Relaxed crystal structures

ScRuZn2 (I4/mmm), relaxed in r2SCAN:
{"group": "I4/mmm", "cell": {"a": 3.81, "c": 8.249}, "sites": [["Sc", "2a", 0, 0, 0], ["Ru", "2b", 0, 0, 0.5], ["Zn", "4d", 0, 0.5, 0.25]]}

ScRu2Al (P4/mmm), relaxed in r2SCAN:
{"group": "P4/mmm", "cell": {"a": 4.332, "c": 3.138}, "sites": [["Sc", "1a", 0, 0, 0], ["Ru", "2e", 0, 0.5, 0.5], ["Al", "1c", 0.5, 0.5, 0]]}

ScRu2Al (Fm-3m), relaxed in r2SCAN:
{"group": "Fm-3m", "cell": {"a": 6.176}, "sites": [["Sc", "4a", 0, 0, 0], ["Al", "4b", 0.5, 0.5, 0.5], ["Ru", "8c", 0.25, 0.25, 0.25]]}

ScHf2Sn (P4/mmm), relaxed in r2SCAN:
{"group": "P4/mmm", "cell": {"a": 4.379, "c": 4.524}, "sites": [["Sn", "1a", 0, 0, 0], ["Sc", "1c", 0.5, 0.5, 0], ["Hf", "2e", 0, 0.5, 0.5]]}
